Relaxed surfaces of CoSi2 (Fm-3m)

Miller indices refer to the conventional cell with roughly a = 5.3 Å. A slab's termination, or an adsorbate's site, needn't be the most stable one. Unless it was free, the lattice is the bulk crystal's, which may come from another functional.

A (221) slab (12 Co and 24 Si atoms), relaxed in r2SCAN:
36
Lattice="3.7582 0 0 0 11.2747 0 0 0 24.6499" pbc="T T F"
Si 1.879 1.213 7.162
Co 0 11.19 7.497
Si 0 4.327 8.025
Si 1.879 10.003 7.997
Co 1.879 3.102 8.356
Si 0 1.832 8.758
Si 1.879 7.493 8.808
Co 0 6.283 9.177
Si 1.879 5.005 9.65
Si 0 10.618 9.694
Co 1.879 9.374 10.172
Si 1.879 2.507 10.554
Si 0 8.123 10.57
Co 0 1.245 10.994
Si 1.879 0.008 11.438
Si 0 5.656 11.393
Co 1.879 4.412 11.864
Si 0 3.158 12.267
Si 1.879 8.743 12.383
Co 0 7.489 12.786
Si 0 0.619 13.212
Si 1.879 6.245 13.257
Co 1.879 10.657 13.655
Si 1.879 3.778 14.08
Si 0 9.394 14.096
Co 0 2.527 14.478
Si 1.879 1.283 14.956
Si 0 6.896 15
Co 1.879 5.618 15.473
Si 0 4.409 15.842
Si 1.879 10.069 15.892
Co 0 8.799 16.294
Si 1.879 7.574 16.625
Si 0 1.898 16.653
Co 1.879 0.711 17.153
Si 0 10.689 17.488

A (110) slab (8 Co and 16 Si atoms), relaxed in r2SCAN:
24
Lattice="3.7582 0 0 0 5.315 0 0 0 27.1739" pbc="T T F"
Co 0 0 6.988
Si 1.879 1.317 7.078
Si 1.879 3.998 7.078
Si 0 1.315 8.868
Co 1.879 2.657 8.9
Si 0 4 8.868
Co 0 0 10.754
Si 1.879 1.328 10.778
Si 1.879 3.987 10.778
Si 0 1.325 12.64
Co 1.879 2.657 12.649
Si 0 3.99 12.64
Co 0 0 14.525
Si 1.879 1.333 14.534
Si 1.879 3.982 14.534
Si 0 1.33 16.395
Co 1.879 2.657 16.42
Si 0 3.985 16.395
Co 0 0 18.274
Si 1.879 1.342 18.306
Si 1.879 3.973 18.306
Si 0 1.341 20.096
Si 0 3.974 20.096
Co 1.879 2.657 20.186

A (211) slab (20 Co and 40 Si atoms), relaxed in r2SCAN:
60
Lattice="7.5165 0 0 0 9.2058 0 0 0 24.8691" pbc="T T F"
Co 0 0.079 7.203
Si 0 7.058 7.239
Si 3.758 6.978 7.268
Co 1.883 6.213 8.108
Co 5.634 6.213 8.108
Si 1.889 3.929 8.198
Si 5.627 3.929 8.198
Si 1.877 8.481 8.159
Si 5.64 8.481 8.159
Co 0 3.086 9.125
Si 3.758 0.824 9.18
Co 3.758 3.071 9.16
Si 0 5.38 9.166
Si 3.758 5.365 9.192
Si 0 0.84 9.271
Co 1.896 0.036 10.292
Co 5.62 0.036 10.292
Si 1.88 2.334 10.268
Si 5.637 2.334 10.268
Si 1.878 6.94 10.282
Si 5.639 6.94 10.282
Si 0 3.829 11.322
Si 3.758 3.824 11.342
Co 3.758 6.144 11.344
Co 0 6.151 11.334
Si 3.758 8.443 11.348
Si 0 8.456 11.343
Co 1.871 3.069 12.435
Co 5.646 3.069 12.435
Si 1.876 5.351 12.404
Si 5.641 5.351 12.404
Si 1.876 0.787 12.465
Si 5.641 0.787 12.465
Si 0 2.308 13.547
Si 3.758 2.314 13.527
Si 0 6.887 13.527
Si 3.758 6.9 13.521
Co 0 9.192 13.535
Co 3.758 9.199 13.525
Si 1.88 3.803 14.601
Si 5.637 3.803 14.601
Co 1.896 6.101 14.577
Co 5.62 6.101 14.577
Si 1.878 8.403 14.587
Si 5.639 8.403 14.587
Si 0 5.297 15.598
Si 0 0.757 15.703
Si 3.758 0.772 15.677
Co 0 3.051 15.745
Co 3.758 3.066 15.709
Si 3.758 5.313 15.689
Si 1.889 2.208 16.672
Si 5.627 2.208 16.672
Si 1.877 6.862 16.71
Si 5.64 6.862 16.71
Co 1.883 9.13 16.761
Co 5.634 9.13 16.761
Si 0 8.285 17.63
Si 3.758 8.365 17.601
Co 0 6.058 17.666

A (211) slab (10 Co and 20 Si atoms), relaxed in r2SCAN:
30
Lattice="3.7582 0 0 0 9.2058 0 0 0 23.7842" pbc="T T F"
Co 1.879 0.002 7.053
Si 1.879 2.259 7.089
Si 1.879 6.938 7.208
Si 0 3.808 8.025
Co 0 6.092 8.078
Si 0 8.458 8.082
Si 1.879 0.76 9.179
Co 1.879 3.058 9.189
Si 1.879 5.339 9.196
Si 0 6.907 10.231
Co 0 0.002 10.264
Si 0 2.321 10.287
Co 1.879 6.139 11.323
Si 1.879 8.428 11.345
Si 1.879 3.83 11.358
Si 0 0.778 12.44
Si 0 5.376 12.426
Co 0 3.067 12.462
Si 1.879 6.885 13.497
Co 1.879 9.204 13.52
Si 1.879 2.299 13.553
Si 0 3.867 14.588
Co 0 6.147 14.595
Si 0 8.446 14.605
Si 1.879 0.747 15.702
Co 1.879 3.114 15.706
Si 1.879 5.398 15.759
Si 0 2.268 16.576
Si 0 6.947 16.695
Co 0 9.204 16.731

A (531) slab (24 Co and 48 Si atoms), relaxed in r2SCAN:
72
Lattice="8.4037 0 0 0 9.9434 0 0 0 24.8007" pbc="T T F"
Co 8.36 0 7.141
Si 4.972 7.161 7.408
Si 0.74 2.056 7.452
Si 6.735 1.424 7.758
Si 2.439 6.437 7.793
Co 7.516 3.55 7.929
Co 3.287 8.498 7.904
Si 4.162 0.666 8.224
Si 0.021 5.652 8.164
Si 5.819 4.951 8.554
Si 1.651 9.932 8.607
Co 6.732 7.093 8.715
Co 2.528 2.15 8.798
Si 3.383 4.259 8.97
Si 7.546 9.201 9.068
Si 0.804 3.57 9.472
Si 5.007 8.535 9.469
Co 5.868 0.689 9.738
Co 1.703 5.648 9.756
Si 6.713 2.83 9.932
Si 2.504 7.811 9.945
Si 4.198 2.13 10.399
Si 0.002 7.082 10.35
Co 5.045 4.266 10.602
Co 0.835 9.222 10.637
Si 1.689 1.412 10.812
Si 5.909 6.387 10.769
Si 7.561 0.704 11.287
Si 3.373 5.669 11.291
Co 0.003 2.83 11.474
Co 4.22 7.8 11.475
Si 5.034 0 11.757
Si 0.839 4.963 11.753
Si 6.725 4.259 12.173
Si 2.549 9.237 12.167
Co 3.362 1.421 12.421
Co 7.563 6.391 12.38
Si 4.2 3.554 12.628
Si 8.376 8.519 12.634
Si 1.682 2.85 13.048
Si 5.891 7.813 13.044
Co 6.705 0.012 13.326
Co 2.518 4.983 13.326
Si 7.552 2.143 13.509
Si 3.363 7.109 13.514
Si 5.015 1.426 14.032
Si 0.832 6.401 13.988
Co 5.879 3.546 14.199
Co 1.686 8.534 14.164
Si 6.727 5.683 14.402
Si 2.519 0.731 14.45
Si 0.017 0.001 14.856
Si 4.212 4.983 14.868
Co 0.818 2.165 15.045
Co 5.057 7.124 15.062
Si 1.717 4.242 15.329
Si 5.917 9.221 15.332
Si 3.379 8.555 15.733
Si 7.542 3.554 15.83
Co 8.397 5.662 16.003
Co 4.193 0.72 16.086
Si 5.106 2.862 16.247
Si 0.87 7.824 16.194
Si 2.5 2.161 16.637
Si 6.763 7.147 16.577
Co 3.409 4.263 16.871
Co 7.637 9.258 16.896
Si 0.082 1.376 17.008
Si 4.19 6.388 17.043
Si 1.781 5.757 17.348
Si 5.953 0.651 17.393
Co 2.564 7.812 17.659

A (531) slab (12 Co and 24 Si atoms), relaxed in r2SCAN with the first 14 atoms held:
36
Lattice="6.5095 0 0 -1.0849 6.4184 0 0 0 24.5761" pbc="T T F"
Si 1.085 4.585 10.379
Co 1.085 0.183 10.604
Si 0 2.201 10.828
Si 4.34 6.235 11.277
Co 4.34 1.834 11.502
Si 3.255 3.851 11.727
Si 2.17 1.467 12.176
Co 1.085 3.484 12.4
Si 0 5.502 12.625
Si 5.425 3.118 13.074
Co 4.34 5.135 13.299
Si 4.34 0.734 13.523
Si 2.17 4.768 13.973
Co 2.17 0.367 14.197
Co 5.391 6.37 7.119
Si 5.41 1.882 7.434
Si 3.258 6.04 7.731
Co 3.224 1.587 7.916
Si 2.177 3.62 8.217
Si 1.073 1.242 8.582
Co -0.009 3.297 8.779
Si 5.433 5.288 9.059
Si 4.304 2.907 9.466
Co 3.264 4.937 9.727
Si 3.248 0.535 9.937
Si 1.079 2.395 14.425
Si 0.009 0.006 14.845
Co 5.397 2.024 15.078
Si 4.383 4.053 15.311
Si 3.238 1.645 15.807
Co 2.179 3.661 16.022
Si 1.117 5.733 16.236
Si -0.003 3.337 16.61
Co 5.461 5.363 16.868
Si 5.543 0.913 17.006
Si 3.322 5.012 17.338
